Relaxed structures: P63/mmc NbSe2(0001) on Pnma TiSi(110)

11 cells of NbSe2(0001) on 3 of TiSi(110), with [5-4-10] along [1-11]; the film is strained by −0.4% and −2.3% in the plane and +1.0% along its normal. The learned potential PET-MAD placed the film on the substrate, for up to three pairs of terminations. DFT then relaxed up to 6 Å on each side of the interface, with the rest of the substrate held and the rest of the film rigid, and the same atoms of each slab alone.

The interface (22 Nb, 44 Se, 48 Si and 48 Ti atoms), relaxed in r2SCAN+rVV10:
162
Lattice="4.9881 7.4433 0 -9.9762 7.4433 0 0 0 38.4" pbc="T T F"
Si -5.536 4.837 7.625
Si -0.548 4.837 7.625
Ti -3.042 5.649 7.554
Ti 1.946 5.649 7.554
Si -5.536 12.28 7.625
Ti -3.042 13.092 7.554
Si -8.194 8.117 7.849
Si -3.206 8.117 7.849
Si 1.782 8.117 7.849
Ti -5.611 7.326 8.504
Ti -0.623 7.326 8.504
Ti 4.365 7.326 8.504
Ti 0.637 2.788 8.93
Ti -4.351 10.232 8.93
Ti 0.637 10.232 8.93
Si -1.806 2.088 9.1
Si -6.794 9.532 9.1
Si -1.806 9.532 9.1
Si -4.306 5.229 9.613
Si 0.682 5.229 9.613
Si -4.306 12.672 9.613
Ti -1.872 4.489 9.987
Ti -6.86 11.932 9.987
Ti -1.872 11.932 9.987
Ti -8.126 7.371 10.432
Ti -3.138 7.371 10.432
Ti 1.85 7.371 10.432
Si -5.734 6.614 10.895
Si -0.746 6.614 10.895
Si 4.242 6.614 10.895
Si -8.173 9.805 11.129
Si -3.185 9.805 11.129
Si 1.804 9.805 11.129
Ti -0.634 1.622 11.533
Ti -5.622 9.065 11.533
Ti -0.634 9.065 11.533
Ti -4.353 4.475 12.04
Ti 0.636 4.475 12.04
Ti -4.353 11.918 12.04
Si -1.774 3.738 12.436
Si -6.762 11.181 12.436
Si -1.774 11.181 12.436
Si -9.254 6.939 12.706
Si -4.266 6.939 12.706
Si 0.722 6.939 12.706
Ti -6.843 6.191 13.123
Ti -1.855 6.191 13.123
Ti 3.133 6.191 13.123
Ti -8.121 9.07 13.594
Ti -3.133 9.07 13.594
Ti 1.855 9.07 13.594
Si -0.714 0.878 13.989
Si -5.709 8.326 13.979
Si -0.714 8.323 13.992
Si -3.223 4.106 14.285
Si 1.781 4.101 14.303
Si -3.213 11.551 14.299
Ti -0.645 3.359 14.694
Ti -5.625 10.802 14.697
Ti -0.644 10.794 14.718
Ti -4.369 6.22 15.188
Ti 0.635 6.212 15.193
Ti -4.353 13.662 15.206
Si -6.79 5.474 15.636
Si -1.811 5.487 15.595
Si 3.197 5.471 15.633
Si -4.283 8.695 15.824
Si 0.712 1.24 15.856
Si 0.696 8.689 15.865
Ti 3.108 7.947 16.233
Ti -6.855 7.952 16.224
Ti -1.878 7.959 16.236
Ti -3.144 3.381 16.717
Ti -3.13 10.809 16.745
Ti 1.849 3.372 16.776
Si -0.733 2.602 17.113
Si -5.69 10.06 17.133
Si -0.731 10.045 17.198
Si -3.192 5.786 17.613
Si 1.805 5.797 17.614
Si -3.193 13.207 17.657
Ti -0.629 5.05 17.782
Ti -5.612 5.073 17.898
Ti -5.647 12.508 17.939
Ti -4.309 8.036 18.245
Ti -9.3 8.004 18.316
Ti 0.662 7.965 18.321
Si -1.705 7.202 18.707
Si -6.71 7.257 18.709
Si 3.234 7.289 18.745
Si 0.603 3.083 19.017
Si -4.344 10.535 19.015
Si 0.637 10.546 19.026
Ti -6.871 9.652 19.315
Ti -1.846 2.34 19.381
Ti -1.851 9.603 19.478
Se -2.177 4.381 21.186
Se -5.349 5.753 21.216
Se 0.573 6.52 21.237
Se -8.597 7.192 21.207
Se -3.067 11.231 21.238
Se -2.637 7.797 21.271
Se -6.232 12.566 21.253
Se 1.137 3.16 21.393
Se -5.717 9.169 21.427
Se 0.086 9.824 21.4
Se 3.296 8.458 21.463
Nb -7.295 5.647 22.908
Nb -1.391 6.218 22.92
Nb -0.952 2.919 22.993
Nb -4.121 4.271 22.969
Nb 1.794 5.017 22.985
Nb 4.51 6.867 23.021
Nb -4.582 7.506 22.976
Nb -7.742 8.895 22.988
Nb -1.909 9.622 22.981
Nb -5.015 11.05 23.012
Nb 1.293 8.228 23.05
Se 1.041 3.103 24.615
Se -2.165 4.449 24.641
Se -2.608 7.784 24.624
Se -5.752 9.167 24.642
Se 0.078 9.88 24.643
Se -3.043 11.245 24.623
Se -5.371 5.769 24.655
Se 0.506 6.464 24.691
Se -8.493 7.136 24.667
Se 3.296 8.511 24.675
Se -6.249 12.555 24.701
Se 0.263 1.295 27.665
Se -2.911 2.649 27.665
Se -0.19 4.679 27.665
Se -3.365 6.032 27.665
Se 2.53 6.709 27.665
Se -6.539 7.385 27.665
Se -0.644 8.062 27.665
Se -3.818 9.415 27.665
Se -6.992 10.769 27.665
Se -1.097 11.445 27.665
Se -4.272 12.799 27.665
Nb -0.947 2.864 29.331
Nb -4.121 4.218 29.331
Nb 1.774 4.894 29.331
Nb -7.295 5.571 29.331
Nb -1.4 6.248 29.331
Nb 4.495 6.924 29.331
Nb -4.575 7.601 29.331
Nb 1.321 8.278 29.331
Nb -7.749 8.954 29.331
Nb -1.854 9.631 29.331
Nb -5.028 10.984 29.331
Se 0.261 1.295 31.018
Se -2.913 2.648 31.018
Se -0.192 4.678 31.018
Se -3.366 6.031 31.018
Se 2.529 6.708 31.018
Se -6.541 7.385 31.018
Se -0.646 8.061 31.018
Se -3.82 9.415 31.018
Se -6.994 10.768 31.018
Se -1.099 11.445 31.018
Se -4.273 12.798 31.018

The strained slab of P63/mmc NbSe2(0001) alone (22 Nb and 44 Se atoms), relaxed in r2SCAN+rVV10:
66
Lattice="4.9881 7.4433 0 -9.9762 7.4433 0 0 0 23.04" pbc="T T F"
Se 1.031 3.097 6.699
Se -2.144 4.45 6.699
Se -5.318 5.804 6.699
Se 0.577 6.48 6.699
Se -8.492 7.157 6.699
Se -2.597 7.834 6.699
Se 3.298 8.51 6.699
Se -5.771 9.187 6.699
Se 0.124 9.864 6.699
Se -3.051 11.217 6.699
Se -6.225 12.57 6.699
Nb -0.935 2.88 8.386
Nb -4.109 4.233 8.386
Nb 1.786 4.91 8.386
Nb -7.283 5.586 8.386
Nb -1.388 6.263 8.386
Nb 4.507 6.94 8.386
Nb -4.562 7.616 8.386
Nb 1.333 8.293 8.386
Nb -7.737 8.97 8.386
Nb -1.842 9.646 8.386
Nb -5.016 11 8.386
Se 1.028 3.095 10.051
Se -2.146 4.448 10.051
Se -5.32 5.802 10.051
Se 0.575 6.478 10.051
Se -8.495 7.155 10.051
Se -2.599 7.832 10.051
Se 3.296 8.508 10.051
Se -5.774 9.185 10.051
Se 0.121 9.862 10.051
Se -3.053 11.215 10.051
Se -6.227 12.568 10.051
Se 0.27 1.283 12.988
Se -2.904 2.636 12.988
Se -0.183 4.667 12.988
Se -3.357 6.02 12.988
Se 2.538 6.697 12.988
Se -6.532 7.373 12.988
Se -0.636 8.05 12.988
Se -3.811 9.403 12.988
Se -6.985 10.756 12.988
Se -1.09 11.433 12.988
Se -4.264 12.786 12.988
Nb -0.939 2.852 14.654
Nb -4.114 4.205 14.654
Nb 1.781 4.882 14.654
Nb -7.288 5.559 14.654
Nb -1.393 6.235 14.654
Nb 4.502 6.912 14.654
Nb -4.567 7.589 14.654
Nb 1.328 8.265 14.654
Nb -7.741 8.942 14.654
Nb -1.846 9.619 14.654
Nb -5.02 10.972 14.654
Se 0.269 1.283 16.341
Se -2.906 2.636 16.341
Se -0.185 4.666 16.341
Se -3.359 6.019 16.341
Se 2.536 6.696 16.341
Se -6.533 7.372 16.341
Se -0.638 8.049 16.341
Se -3.812 9.402 16.341
Se -6.987 10.756 16.341
Se -1.092 11.432 16.341
Se -4.266 12.786 16.341

The interface (22 Nb, 44 Se, 48 Si and 48 Ti atoms), relaxed in r2SCAN+rVV10:
162
Lattice="4.9881 7.4433 0 -9.9762 7.4433 0 0 0 38.4" pbc="T T F"
Si -8.141 8.054 7.332
Si -3.152 8.054 7.332
Si 1.836 8.054 7.332
Ti -5.627 7.457 7.95
Ti -0.639 7.457 7.95
Ti 4.349 7.457 7.95
Si -1.855 2.145 8.533
Ti 0.602 2.746 8.45
Si -6.843 9.588 8.533
Si -1.855 9.588 8.533
Ti -4.386 10.189 8.45
Ti 0.602 10.189 8.45
Si -4.355 5.261 8.803
Si 0.633 5.261 8.803
Si -4.355 12.705 8.803
Ti -1.896 4.509 9.462
Ti -6.884 11.953 9.462
Ti -1.896 11.953 9.462
Ti -8.123 7.362 9.861
Ti -3.135 7.362 9.861
Ti 1.853 7.362 9.861
Si -5.708 6.593 10.28
Si -0.72 6.593 10.28
Si 4.268 6.593 10.28
Si -3.172 2.371 10.584
Si -8.161 9.814 10.584
Si -3.172 9.814 10.584
Ti -0.628 1.622 10.958
Ti -5.616 9.065 10.958
Ti -0.628 9.065 10.958
Ti -4.343 4.509 11.399
Ti 0.645 4.509 11.399
Ti -4.343 11.952 11.399
Si -1.756 3.751 11.866
Si -6.744 11.195 11.866
Si -1.756 11.195 11.866
Si -9.251 6.955 12.132
Si -4.263 6.955 12.132
Si 0.725 6.955 12.132
Ti -6.847 6.202 12.553
Ti -1.859 6.202 12.553
Ti 3.129 6.202 12.553
Ti -8.121 9.07 13.004
Ti -3.133 9.07 13.004
Ti 1.855 9.07 13.004
Si -0.722 0.879 13.422
Si -5.71 8.322 13.422
Si -0.722 8.322 13.422
Si -3.216 4.101 13.7
Si 1.772 4.101 13.7
Si -3.216 11.544 13.7
Ti -0.639 3.353 14.118
Ti -5.627 10.796 14.118
Ti -0.639 10.796 14.118
Ti -4.35 6.234 14.572
Ti 0.646 6.234 14.607
Ti -4.349 13.666 14.591
Si -6.751 5.481 14.996
Si -1.761 5.483 14.984
Si 3.208 5.479 14.999
Si 0.734 1.248 15.274
Si -4.251 8.716 15.262
Si 0.718 8.713 15.28
Ti 3.134 7.935 15.748
Ti -6.813 7.952 15.727
Ti -1.842 7.953 15.714
Ti -3.121 3.401 16.182
Ti 1.885 3.386 16.157
Ti -3.108 10.855 16.196
Si -0.678 2.624 16.577
Si -5.664 10.085 16.591
Si -0.708 10.064 16.637
Si -3.176 5.919 16.806
Si 1.801 5.844 16.907
Si -3.159 13.345 16.86
Ti -5.583 5.118 17.239
Ti -0.62 5.119 17.243
Ti -5.58 12.568 17.197
Ti -9.337 7.943 17.729
Ti 0.638 7.949 17.715
Ti -4.341 7.981 17.684
Si 3.188 7.135 18.337
Si -6.767 7.23 18.309
Si -1.82 7.228 18.291
Si 0.74 2.889 18.49
Si 0.71 10.34 18.544
Si -4.26 10.37 18.527
Ti -1.868 2.15 18.785
Ti -6.777 9.748 18.871
Ti -1.842 9.727 19.015
Ti -3.08 5.049 19.112
Ti -3.172 12.578 19.263
Ti 1.711 5.154 19.42
Si -0.763 4.262 19.619
Si -5.711 12.001 19.598
Si -5.577 4.678 19.722
Se -2.116 1.72 21.413
Se 0.161 7.069 21.355
Se -8.989 7.694 21.382
Se -3.037 8.441 21.421
Se 0.61 3.74 21.542
Se 3.326 5.723 21.522
Se -5.811 6.358 21.54
Se -6.254 9.721 21.461
Se -0.43 10.395 21.54
Se -2.646 5.066 21.593
Se -3.511 11.761 21.628
Nb -1.785 6.911 23.144
Nb 4.075 7.581 23.136
Nb 0.92 8.836 23.12
Nb -8.212 9.472 23.143
Nb -1.396 3.464 23.226
Nb 1.315 5.563 23.181
Nb -7.809 6.206 23.202
Nb -4.981 8.215 23.161
Nb -5.516 11.514 23.24
Nb -4.61 4.797 23.282
Nb -2.35 10.144 23.261
Se -2.151 1.65 24.829
Se 0.602 3.682 24.815
Se -2.583 5.074 24.839
Se 3.299 5.733 24.817
Se 0.135 7.087 24.846
Se -6.268 9.71 24.849
Se -5.807 6.407 24.85
Se -8.99 7.747 24.866
Se -3.073 8.356 24.884
Se -0.324 10.388 24.855
Se -3.531 11.793 24.873
Se -0.183 1.88 27.843
Se -3.358 3.233 27.843
Se 2.537 3.91 27.843
Se -0.637 5.263 27.843
Se -3.811 6.616 27.843
Se 2.084 7.293 27.843
Se -6.985 7.97 27.843
Se -1.09 8.646 27.843
Se -4.264 10 27.843
Se -1.544 12.03 27.843
Se -4.718 13.383 27.843
Nb -1.393 3.449 29.509
Nb -4.567 4.802 29.509
Nb 1.328 5.479 29.509
Nb -7.742 6.155 29.509
Nb -1.847 6.832 29.509
Nb 4.048 7.509 29.509
Nb -5.021 8.185 29.509
Nb 0.874 8.862 29.509
Nb -8.195 9.539 29.509
Nb -2.3 10.215 29.509
Nb -5.474 11.569 29.509
Se -0.185 1.879 31.195
Se -3.359 3.232 31.195
Se 2.536 3.909 31.195
Se -0.639 5.262 31.195
Se -3.813 6.616 31.195
Se 2.082 7.292 31.195
Se -6.987 7.969 31.195
Se -1.092 8.646 31.195
Se -4.266 9.999 31.195
Se -1.545 12.029 31.195
Se -4.72 13.382 31.195
